Relaxed structures from a DFT study of these cases:
- W on Ga's site near the interface of amorphous Al2O3 on amorphous InGa3Zn2O8
- W on Ga's site with added H near the interface of amorphous Al2O3 on amorphous InGa3Zn2O8

They can include metastable forms and reference structures, such as a clean host or a free molecule. Learned potentials proposed many of the starting structures, and made any amorphous part.

A periodic cell (Al52Ga29HIn10O158WZn20, charge +2), relaxed in r2SCAN:
271
Lattice="11 0 0 0 11 0 0 0 25.3497" pbc="T T T"
O 7.836 9.372 0.237
Ga 8.328 3.873 0.272
O 0.298 9.919 0.294
In 2.512 3.9 0.446
Zn 7.321 0.269 0.506
Zn 3.639 0.661 0.674
O 5.589 7.203 0.726
Ga 5.536 5.237 0.943
Ga 9.584 9.108 0.917
Ga 3.449 7.348 1.005
O 8.963 5.444 1.108
O 5.836 3.186 1.208
O 3.684 5.468 1.175
In 10.992 6.19 1.215
O 1.526 7.729 1.197
O 9.002 2.801 1.635
O 3.041 2.277 1.663
Zn 10.936 2.881 1.705
O 3.334 10.082 1.72
O 0.421 1.008 1.781
Zn 1.481 9.688 1.891
O 6.267 0.32 2.147
O 9.038 10.508 2.158
O 0.83 4.469 2.299
O 9.875 7.765 2.295
Ga 6.058 2.059 2.602
Zn 8.323 6.375 2.731
O 6.016 5.484 2.781
O 3.95 7.811 2.808
Ga 10.342 0.354 3.131
O 7.276 7.962 3.091
Zn 8.677 3.62 3.292
Ga 5.644 7.252 3.324
Ga 2.832 1.963 3.428
Ga 3.901 9.848 3.44
In 7.332 9.987 3.384
O 0.424 9.801 3.597
O 4.659 2.495 3.846
Zn 4.768 4.524 3.842
O 0.994 6.706 3.867
Ga 10.736 8.046 3.906
O 7.274 2.376 3.972
O 2.891 0.307 4.136
Ga 1.305 4.808 4.054
O 10.031 1.779 4.303
O 8.733 5.202 4.271
Zn 2.811 7.14 4.348
O 5.474 9.8 4.391
O 1.794 2.94 4.545
O 3.157 5.208 4.716
O 8.578 10.623 4.97
O 3.034 8.891 5.096
Zn 1.642 10.28 5.124
Ga 8.343 1.469 5.231
O 5.26 7.208 5.188
Ga 5.511 2.417 5.532
O 5.892 4.229 5.571
O 10.03 7.933 5.564
Zn 10.733 2.901 5.81
O 0.553 4.677 5.793
Ga 4.745 8.847 5.928
O 6.699 1.202 6.234
In 7.807 4.934 6.151
Zn 4.783 5.797 6.357
O 8.8 2.847 6.49
In 2.484 3.822 6.496
Zn 10.732 6.287 6.521
In 9.111 9.454 6.631
O 4.082 2.38 6.735
O 0.582 10.224 6.685
O 4.664 10.327 7.077
O 7.081 9.065 7.247
O 1 2.47 7.395
O 9.158 5.737 7.423
O 1.336 7.01 7.391
Ga 6.454 10.783 7.392
O 6.298 5.867 7.611
Zn 1.456 0.588 7.682
O 3.667 5.048 7.793
Ga 0.821 8.686 7.769
O 4.263 7.932 7.913
O 8.755 0.175 8.005
Ga 4.436 1.754 8.42
In 8.031 2.176 8.446
O 10.06 8.737 8.393
Zn 2.805 6.669 8.617
Ga 3.798 9.661 8.64
In 6.264 7.663 8.677
O 3.111 0.568 8.801
O 6.107 1.005 8.799
Ga 5.426 4.672 8.877
O 2.006 9.296 9.004
O 7.151 3.927 9.116
Ga 0.397 2.7 9.159
Zn 8.921 5.041 9.168
O 0.289 0.807 9.497
O 9.684 3.169 9.505
O 4.487 3.146 9.627
Ga 9.626 10.883 9.663
O 1.634 3.877 9.864
Ga 9.536 7.838 9.943
O 5.397 9.559 9.858
O 7.812 7.221 9.974
O 5.279 6.019 10.19
O 10.268 6.192 10.165
Zn 1.889 10.96 10.314
O 8.264 0.964 10.494
Zn 6.393 0.29 10.686
O 2.43 6.785 10.706
H 5.084 9.229 10.725
Ga 3.111 3.23 10.833
O 9.955 9.452 10.82
In 0.766 5.299 11.191
Zn 7.158 5.835 11.216
O 3.07 9.798 11.303
O 2.475 1.631 11.481
In 9.154 2.493 11.66
Ga 4.179 6.299 11.69
Ga 2.226 8.323 11.904
O 8.15 4.417 12.043
O 10.934 3.436 12.095
O 3.523 4.544 12.082
O 5.38 1.01 12.174
O 10.468 0.634 12.366
O 6.033 6.877 12.501
Zn 3.709 0.151 12.563
O 8.374 8.594 12.713
Ga 10.115 9.733 12.694
Ga 1.089 1.411 12.752
O 0.622 8.411 12.908
O 3.505 7.5 12.992
O 0.59 5.633 13.239
W 6.72 8.427 13.352
Ga 6.294 1.825 13.519
O 2.021 10.979 13.536
O 8.168 1.812 13.558
O 6.133 3.654 13.696
Zn 4.243 4.136 13.797
Al 7.842 4.311 13.774
Al 0.118 4.026 13.857
O 1.256 2.655 14.031
O 6.514 10.117 14.086
Al 0.649 7.102 14.174
O 9.746 10.175 14.484
O 9.452 3.99 14.553
Ga 9.3 0.954 14.846
O 7.495 5.752 14.769
Al 3.709 7.541 14.839
O 4.215 5.751 14.979
O 5.757 7.734 15.04
O 5.522 1.475 15.228
O 2.041 6.828 15.188
O 10.269 7.341 15.209
O 3.407 9.317 15.164
Al 2.058 10.482 15.209
O 3.284 3.473 15.472
Al 5.866 5.913 15.64
Al 6.38 10.974 15.615
O 0.788 4.305 15.731
Al 1.482 2.523 15.809
Al 2.488 5.165 15.795
Al 8.74 6.596 15.79
O 10.499 1.937 15.929
Al 9.995 9.045 15.893
O 8.016 0.385 16.115
O 2.32 0.99 16.065
O 0.701 9.664 16.067
Al 4.767 2.807 16.249
O 8.335 8.33 16.18
Al 9.802 3.61 16.383
O 5.818 4.239 16.493
O 5.701 9.804 16.672
Al 6.68 8.31 16.823
O 9.018 5.226 16.904
Al 4.053 9.311 16.852
O 8.106 2.913 16.987
O 4.048 7.582 16.988
O 6.766 6.475 17.155
Al 7.348 4.474 17.372
O 2.584 5.298 17.546
Al 7.99 1.295 17.65
O 4.34 2.032 17.726
O 1.588 2.63 17.747
O 2.895 10.229 17.661
Al 1.155 9.653 17.824
Al 2.72 1.064 17.941
Al 2.882 6.945 18.146
O 10.379 3.531 18.186
O 10.292 9.173 18.202
O 1.468 7.978 18.25
O 6.545 0.65 18.389
Al 1.264 4.368 18.388
O 0.958 0.28 18.586
O 9.435 0.902 18.555
Al 10.988 1.865 18.553
O 0.205 5.775 18.597
O 6.938 8.565 18.557
Al 9.55 5.103 18.959
Al 7.329 6.862 18.996
Al 10.824 7.483 18.997
O 7.58 4.828 19.085
O 9.075 6.896 19.09
Al 5.174 1.587 19.273
Al 9.543 10.319 19.393
Al 6.415 10.038 19.533
O 4.71 9.362 19.576
O 3.406 0.975 19.698
O 3.528 6.781 19.755
O 1.979 4.275 20.083
O 6.02 6.443 20.118
O 6.071 2.891 20.19
O 0.551 1.96 20.255
O 8.05 10.229 20.262
Al 1.074 0.208 20.491
Al 6.21 4.688 20.554
Al 4.947 7.851 20.58
O 2.154 9.767 20.599
O 5.691 0.449 20.654
O 9.879 4.747 20.675
O 0.242 7.515 20.724
Al 3.838 10.493 20.676
O 10.53 10.38 20.813
Al 3.028 5.519 20.854
Al 1.41 3.055 21.264
O 4.452 4.613 21.407
O 6.338 8.726 21.415
Al 1.79 8.19 21.549
Al 6.681 1.73 21.566
Al 0.13 5.843 21.573
O 3.674 8.21 21.864
Al 7.7 9.659 21.909
O 8.361 2.392 21.951
O 7.275 4.904 22.037
O 1.883 6.28 21.953
Al 8.951 4.24 22.11
O 1.087 0.472 22.288
O 2.776 2.482 22.282
O 0.5 4.007 22.398
O 3.957 10.93 22.502
Al 10.706 10.241 22.62
Al 4.223 3.412 22.688
O 9.173 9.098 22.746
O 7.109 0.157 22.795
O 9.848 5.991 22.83
O 5.707 2.478 22.871
Al 2.561 0.856 23.061
O 0.901 8.881 23.051
Al 6.65 5.782 23.443
O 5.078 6.405 23.425
Al 9.321 7.492 23.548
Al 4.266 7.914 23.471
Al 5.444 10.807 23.483
Al 8.766 1.734 23.56
O 10.072 0.566 23.926
O 9.342 3.604 23.931
O 7.644 7.138 24.02
Al 0.111 3.986 24.076
O 5.471 9.136 24.086
O 4.115 3.494 24.456
O 2.96 8.034 24.641
O 2.184 0.572 24.721
Al 5.768 2.611 24.763
O 6.702 4.606 24.828
Al 1.136 8.418 24.785
O 5.251 0.833 24.923
O 7.588 1.982 24.875
O 0.983 5.198 24.981
O 10.342 7.732 24.984
O 0.603 2.632 25.108
Al 6.633 8.197 25.053
Al 0.484 0.774 25.262

A periodic cell (Al52Ga29HIn10O158WZn20, charge +2), relaxed in r2SCAN:
271
Lattice="11 0 0 0 11 0 0 0 25.3497" pbc="T T T"
Ga 8.342 3.892 0.25
O 7.868 9.378 0.205
O 0.298 9.91 0.276
In 2.526 3.906 0.444
Zn 7.533 0.32 0.623
Zn 3.623 0.666 0.679
O 5.587 7.199 0.676
Ga 9.598 9.1 0.896
Ga 5.543 5.241 0.952
Ga 3.457 7.355 1.015
O 8.966 5.465 1.084
O 5.816 3.206 1.195
O 3.688 5.474 1.176
In 0 6.196 1.217
O 1.531 7.735 1.194
O 9.028 2.808 1.586
O 3.01 2.278 1.665
Zn 10.967 2.872 1.703
O 3.312 10.083 1.721
O 0.409 0.988 1.774
Zn 1.454 9.704 1.902
O 6.287 0.357 2.132
O 9.015 10.556 2.096
O 0.82 4.483 2.299
O 9.868 7.788 2.284
Ga 6.037 2.09 2.6
Zn 8.308 6.396 2.699
O 6.007 5.507 2.791
O 3.954 7.815 2.815
Ga 10.306 0.371 3.139
O 7.261 7.985 3.063
Zn 8.727 3.635 3.255
Ga 2.802 1.981 3.44
Ga 5.642 7.267 3.37
Ga 3.869 9.863 3.443
In 7.317 10.007 3.38
O 0.389 9.819 3.606
O 4.631 2.526 3.837
Zn 4.732 4.561 3.846
O 7.27 2.466 3.925
O 0.968 6.736 3.866
Ga 10.7 8.064 3.916
O 2.852 0.319 4.142
Ga 1.278 4.835 4.057
O 9.996 1.858 4.245
O 8.755 5.235 4.227
Zn 2.788 7.166 4.346
O 5.46 9.803 4.362
O 1.757 2.97 4.545
O 3.125 5.243 4.724
O 8.624 10.682 4.898
O 3.035 8.907 5.107
Zn 1.616 10.269 5.147
Ga 8.3 1.526 5.183
O 5.278 7.218 5.232
Ga 5.453 2.455 5.535
O 5.853 4.269 5.582
O 9.981 7.965 5.575
Zn 10.712 2.917 5.779
O 0.509 4.715 5.795
Ga 4.774 8.887 5.917
O 6.647 1.198 6.123
In 7.79 4.959 6.08
Zn 4.768 5.809 6.412
O 8.752 2.898 6.462
In 2.429 3.869 6.516
Zn 10.665 6.31 6.515
In 9.104 9.522 6.613
O 4.015 2.418 6.718
O 0.519 10.233 6.708
O 4.68 10.362 7.068
O 7.054 9.088 7.161
O 0.933 2.476 7.374
O 9.054 5.829 7.404
Ga 6.492 10.844 7.377
O 1.183 7.072 7.478
Zn 1.428 0.62 7.659
O 6.245 5.868 7.718
O 3.611 5.085 7.841
Ga 0.731 8.755 7.876
O 8.605 0.219 7.972
O 4.24 7.962 7.957
Ga 4.38 1.798 8.396
In 7.997 2.265 8.425
Zn 2.737 6.719 8.555
In 6.276 7.74 8.633
O 9.982 8.976 8.596
Ga 3.787 9.71 8.601
O 6.074 1.104 8.743
O 3.067 0.594 8.792
Ga 5.399 4.695 8.981
Ga 0.318 2.68 9.129
Zn 8.83 5.124 9.143
O 2.003 9.306 9.051
O 7.122 3.965 9.285
O 0.201 0.795 9.549
O 9.638 3.248 9.499
Ga 9.55 10.821 9.636
O 4.417 3.153 9.66
O 1.512 3.883 9.87
O 5.342 9.665 9.884
O 7.725 7.362 10.05
Ga 9.47 7.92 10.106
O 10.153 6.243 10.197
Zn 1.856 10.93 10.305
O 5.252 5.962 10.41
O 8.242 0.979 10.511
Zn 6.337 0.407 10.6
O 2.267 6.802 10.717
H 4.859 9.371 10.684
Ga 2.976 3.189 10.786
O 9.828 9.513 11.069
In 0.612 5.281 11.216
Zn 7.111 5.919 11.249
O 3.099 9.798 11.355
O 2.353 1.597 11.466
In 9.032 2.63 11.57
Ga 3.853 6.156 11.569
Ga 2.247 8.334 11.949
O 3.29 4.459 12.113
O 8.132 4.542 12.09
O 5.375 0.968 12.195
O 10.862 3.397 12.19
Zn 3.626 0.248 12.547
O 6.333 7.392 12.528
O 10.308 0.708 12.835
Ga 0.994 1.511 12.78
O 3.58 7.405 12.94
Ga 10.244 9.696 12.891
O 0.734 8.442 13.068
O 8.847 8.079 13.197
O 0.524 5.677 13.289
O 1.948 0.03 13.525
Ga 6.242 1.941 13.455
O 8.106 2.141 13.614
O 6.04 3.757 13.703
Zn 4.116 4.104 13.781
Al 7.854 4.221 13.79
Al 0.134 4.069 13.937
W 7.196 8.128 13.855
O 1.353 2.749 14.031
O 6.754 9.887 13.974
Al 0.668 7.103 14.283
Ga 9.427 0.962 14.68
O 9.468 4.163 14.666
O 7.499 5.869 14.669
O 9.742 10.077 14.656
Al 3.753 7.498 14.766
O 4.223 5.707 15.007
O 5.534 1.38 15.134
O 3.46 9.291 15.099
O 2.111 6.825 15.213
O 5.751 7.606 15.164
Al 2.098 10.479 15.167
O 3.324 3.444 15.522
O 10.384 7.303 15.476
Al 6.477 10.904 15.471
Al 5.858 5.787 15.694
Al 1.534 2.532 15.808
O 0.859 4.33 15.78
Al 2.54 5.16 15.841
Al 8.86 6.445 15.771
O 10.539 1.975 15.859
O 8.144 8.166 15.903
O 8.052 0.435 15.983
O 2.359 0.98 16.049
Al 10.084 9.024 16.076
O 0.815 9.627 16.065
Al 4.81 2.708 16.201
Al 9.781 3.557 16.434
O 5.886 4.126 16.46
O 5.775 9.771 16.56
Al 4.112 9.331 16.782
Al 6.558 8.167 16.865
O 8.123 2.873 17.042
O 8.983 5.172 16.971
O 4.142 7.626 17.077
O 6.714 6.344 17.23
Al 7.337 4.41 17.464
Al 8.014 1.218 17.585
O 2.647 5.313 17.586
O 2.983 10.232 17.64
O 4.404 1.973 17.698
O 1.629 2.607 17.75
Al 1.275 9.646 17.797
Al 2.776 1.057 17.93
O 10.227 9.132 18.03
O 10.405 3.489 18.197
Al 2.938 6.967 18.182
O 1.487 7.976 18.261
O 6.594 0.576 18.369
Al 1.304 4.353 18.379
O 9.48 0.844 18.478
Al 0.025 1.829 18.547
O 0.216 5.742 18.547
O 6.987 8.513 18.527
O 0.994 0.237 18.564
Al 9.576 5.066 18.977
Al 7.354 6.811 19.037
Al 10.859 7.429 18.979
O 9.104 6.873 19.087
O 7.613 4.793 19.156
Al 5.228 1.534 19.254
Al 9.567 10.281 19.339
O 4.744 9.326 19.571
Al 6.453 9.978 19.552
O 3.447 0.952 19.681
O 3.536 6.777 19.798
O 1.979 4.265 20.087
O 6.027 6.412 20.135
O 0.579 1.919 20.242
O 6.088 2.859 20.171
O 8.099 10.204 20.242
Al 1.112 0.168 20.471
O 5.729 0.414 20.639
Al 6.212 4.653 20.585
Al 4.966 7.828 20.604
O 2.196 9.739 20.571
O 9.918 4.723 20.68
O 0.286 7.474 20.696
O 10.58 10.305 20.745
Al 3.88 10.469 20.673
Al 3.041 5.494 20.873
Al 1.417 3.029 21.261
O 4.459 4.569 21.396
O 6.394 8.718 21.354
Al 1.827 8.17 21.546
Al 6.697 1.708 21.562
Al 0.163 5.818 21.592
O 8.375 2.379 21.935
O 3.702 8.229 21.874
Al 7.73 9.658 21.904
O 7.29 4.888 22.045
O 1.911 6.269 21.975
Al 8.963 4.228 22.111
O 1.103 0.432 22.26
O 2.783 2.448 22.269
O 0.53 3.995 22.402
O 3.985 10.923 22.489
Al 10.728 10.212 22.591
Al 4.227 3.378 22.684
O 9.202 9.085 22.723
O 7.128 0.152 22.782
O 9.858 5.984 22.816
O 5.722 2.463 22.859
O 0.921 8.859 23.033
Al 2.573 0.822 23.053
Al 6.66 5.782 23.443
O 5.091 6.405 23.35
Al 8.765 1.716 23.549
Al 9.335 7.482 23.543
Al 4.285 7.911 23.483
Al 5.46 10.821 23.508
O 10.081 0.553 23.896
O 9.354 3.595 23.912
O 7.654 7.144 24.003
Al 0.124 3.966 24.079
O 5.498 9.136 24.063
O 4.118 3.501 24.44
O 2.974 8.031 24.641
O 2.178 0.544 24.706
Al 5.765 2.597 24.767
O 6.714 4.611 24.822
Al 1.152 8.412 24.781
O 5.199 0.858 24.909
O 7.591 1.966 24.867
O 0.985 5.187 24.98
O 10.363 7.719 24.968
Al 6.655 8.211 25.049
O 0.613 2.612 25.099
Al 0.484 0.762 25.254

A periodic cell (Al52Ga29HIn10O158WZn20, charge +2), relaxed in r2SCAN:
271
Lattice="11 0 0 0 11 0 0 0 25.3497" pbc="T T T"
O 7.915 9.401 0.2
Ga 8.343 3.925 0.284
O 0.332 9.948 0.318
In 2.546 3.929 0.458
O 5.58 7.195 0.608
Zn 7.682 0.373 0.656
Zn 3.657 0.663 0.715
Ga 5.555 5.256 0.946
Ga 9.632 9.119 0.917
Ga 3.469 7.371 1.05
O 8.976 5.496 1.065
O 5.856 3.213 1.198
O 3.703 5.489 1.2
In 0.017 6.219 1.236
O 1.555 7.768 1.229
O 3.026 2.289 1.648
O 9.04 2.801 1.572
Zn 10.97 2.894 1.761
O 3.325 10.107 1.763
O 0.447 1.014 1.851
O 6.293 0.314 2.031
Zn 1.469 9.731 1.973
O 9.051 10.588 2.092
O 0.83 4.515 2.293
O 9.869 7.793 2.279
Ga 6.018 2.024 2.567
Zn 8.31 6.38 2.716
O 6.005 5.508 2.782
O 3.99 7.848 2.821
O 7.24 7.991 3.014
Ga 10.314 0.372 3.209
Zn 8.706 3.525 3.296
In 7.31 10.013 3.341
Ga 2.749 1.916 3.402
Ga 5.648 7.247 3.403
Ga 3.865 9.875 3.497
Zn 4.71 4.444 3.726
O 0.387 9.815 3.66
O 4.6 2.409 3.787
O 7.252 2.333 3.897
O 0.999 6.767 3.883
Ga 10.701 8.062 3.909
Ga 1.304 4.86 4.048
O 2.757 0.282 4.169
O 8.696 5.167 4.197
O 9.944 1.871 4.273
Zn 2.82 7.201 4.366
O 5.476 9.94 4.393
O 1.761 2.985 4.472
O 3.16 5.256 4.625
O 8.638 10.644 4.867
Ga 8.236 1.456 5.234
O 5.282 7.277 5.244
O 3.128 8.92 5.153
Zn 1.625 10.161 5.263
Ga 5.372 2.323 5.513
O 5.771 4.138 5.481
O 9.832 7.854 5.466
Zn 10.581 2.98 5.801
O 0.503 4.705 5.767
In 7.679 4.926 6.027
Ga 4.908 9.004 5.956
O 6.585 1.121 6.163
Zn 4.658 5.722 6.171
In 2.375 3.689 6.449
O 8.654 2.873 6.471
Zn 10.624 6.298 6.46
In 8.946 9.356 6.534
O 3.921 2.216 6.674
O 0.514 10.021 6.81
O 6.862 8.971 7.024
O 0.858 2.399 7.283
O 8.985 5.818 7.303
O 4.68 10.296 7.327
O 6.13 5.759 7.502
O 1.093 7.105 7.463
Ga 6.502 10.793 7.501
Zn 1.298 0.529 7.641
O 3.534 4.996 7.626
O 8.426 0.132 7.886
Ga 0.539 8.665 8.128
Ga 4.247 1.543 8.351
In 7.886 2.273 8.441
Zn 2.66 6.563 8.413
O 4.029 7.987 8.368
In 6.131 7.56 8.543
O 9.679 8.874 8.518
Ga 5.206 4.565 8.727
O 2.894 0.345 8.843
O 5.995 1.072 8.839
Ga 0.225 2.62 9.04
Zn 8.814 5.148 9.041
Ga 3.926 9.685 9.097
O 0.018 0.753 9.276
O 6.981 4.002 9.269
O 9.581 3.301 9.404
O 4.282 3.043 9.461
Ga 9.426 10.735 9.501
O 1.528 3.671 9.82
O 1.125 9.14 9.789
O 7.562 7.079 9.948
O 5.795 9.595 9.944
O 5.044 5.899 10.042
O 10.096 6.269 10.127
Ga 9.207 7.85 10.076
Zn 1.595 0.027 10.437
O 8.25 1.02 10.381
O 2.173 6.489 10.377
Zn 6.403 0.43 10.716
H 5.676 9.058 10.744
Ga 3.034 3.092 10.803
Zn 6.903 5.423 10.889
In 0.522 5.126 10.983
O 9.35 9.479 10.979
O 3.303 9.609 10.977
Ga 1.99 8.247 11.207
Ga 3.784 6.06 11.361
O 2.672 1.469 11.51
In 9.024 2.55 11.524
O 0.222 0.305 11.987
O 10.841 3.298 11.991
O 8.134 4.391 11.975
O 3.499 4.369 12.072
O 5.58 0.72 12.431
O 5.913 6.245 12.438
Ga 10.384 9.775 12.482
O 3.012 7.265 12.591
O 0.617 8.341 12.603
Zn 4.069 10.476 12.592
Ga 1.553 1.157 12.929
O 7.775 8.425 12.969
O 0.553 5.451 13.079
O 5.016 8.689 13.3
O 8.229 1.607 13.461
W 6.425 7.569 13.592
Ga 6.359 1.811 13.667
Al 0.029 3.866 13.67
Zn 4.538 4.513 13.714
Al 7.878 4.479 13.692
O 2.47 10.774 13.727
Al 0.775 6.997 13.791
O 6.29 3.654 13.853
O 1.079 2.46 14.075
Al 3.557 7.604 14.249
O 9.851 10.239 14.248
O 7.754 6.098 14.438
O 9.416 3.949 14.48
O 4.667 6.261 14.706
Ga 9.238 0.925 14.841
O 2.094 6.671 14.949
O 10.436 7.389 14.872
O 3.406 3.845 15.312
O 3.426 9 15.338
O 5.51 1.643 15.383
O 6.273 7.882 15.47
Al 10.225 9.057 15.521
Al 2.307 10.411 15.455
Al 8.959 6.701 15.611
O 0.656 4.208 15.736
Al 2.223 5.11 15.773
Al 1.187 2.391 15.864
O 10.379 1.91 16.038
O 2.314 1.077 16.082
O 0.738 9.722 16.115
O 8.009 0.445 16.171
Al 4.717 3.095 16.251
Al 9.805 3.737 16.323
Al 5.455 6.357 16.32
O 8.741 8.402 16.259
Al 6.242 0.503 16.489
O 5.722 4.549 16.673
O 9.093 5.373 16.758
O 5.765 9.877 16.777
O 8.117 3.121 16.881
Al 7.104 8.565 16.904
Al 4.192 9.109 16.943
Al 7.407 4.71 17.345
O 4.299 7.376 17.292
O 6.949 6.59 17.35
O 2.514 5.294 17.508
O 2.959 10.221 17.47
Al 8.225 1.549 17.617
O 4.278 2.203 17.701
O 1.539 2.665 17.764
Al 2.737 1.121 17.923
Al 1.163 9.654 17.899
O 6.577 1.132 18.108
O 10.345 3.575 18.217
Al 2.892 6.858 18.249
O 1.565 7.971 18.236
Al 1.246 4.375 18.459
O 10.455 9.209 18.516
O 1.057 0.327 18.595
O 9.483 0.952 18.645
Al 0.021 1.911 18.617
O 0.23 5.804 18.649
O 7.167 8.703 18.648
O 7.692 4.835 19.105
Al 9.59 5.119 19.089
Al 7.43 6.934 19.089
Al 10.884 7.516 19.103
Al 5.202 1.698 19.23
O 9.153 6.912 19.259
Al 9.57 10.365 19.516
O 3.494 0.956 19.623
O 4.734 9.27 19.601
O 3.525 6.734 19.859
Al 6.452 9.834 19.855
O 1.996 4.283 20.132
O 6.069 6.468 20.127
O 6.112 2.92 20.21
O 0.599 1.985 20.292
O 8.091 10.329 20.393
Al 1.106 0.23 20.531
O 5.795 0.456 20.48
Al 6.266 4.702 20.57
O 2.171 9.777 20.57
Al 3.855 10.483 20.638
Al 4.924 7.774 20.671
O 9.98 4.717 20.758
O 0.348 7.489 20.807
O 10.555 10.476 20.922
Al 3.046 5.486 20.965
Al 1.454 3.049 21.331
O 4.504 4.6 21.4
O 6.418 8.763 21.382
Al 6.735 1.722 21.559
Al 1.838 8.213 21.625
Al 0.213 5.829 21.684
O 3.696 8.288 21.913
O 8.405 2.401 21.961
O 7.329 4.935 22.038
Al 7.779 9.693 22.033
O 1.958 6.281 22.08
Al 8.983 4.252 22.154
O 1.181 0.514 22.309
O 2.858 2.486 22.281
O 4.041 10.967 22.435
O 0.597 4.022 22.474
Al 4.291 3.423 22.697
Al 10.779 10.302 22.701
O 7.086 0.177 22.785
O 9.248 9.117 22.807
O 5.764 2.49 22.857
O 9.881 5.997 22.873
Al 2.655 0.87 23.092
O 0.973 8.939 23.095
O 5.14 6.474 23.216
Al 6.687 5.821 23.441
Al 4.306 7.94 23.52
Al 5.461 10.854 23.529
Al 8.826 1.792 23.586
Al 9.368 7.5 23.594
O 9.384 3.616 23.937
O 10.117 0.606 23.952
O 7.671 7.185 24.006
Al 0.149 3.993 24.136
O 5.523 9.17 24.077
O 4.164 3.575 24.445
O 2.216 0.564 24.73
O 3.001 8.045 24.672
Al 5.788 2.621 24.769
O 6.727 4.639 24.809
Al 1.189 8.454 24.834
O 5.146 0.919 24.874
O 7.605 1.98 24.862
O 1.015 5.224 25.001
O 10.413 7.747 24.993
O 0.64 2.639 25.149
Al 6.685 8.248 25.075
Al 0.54 0.798 25.326
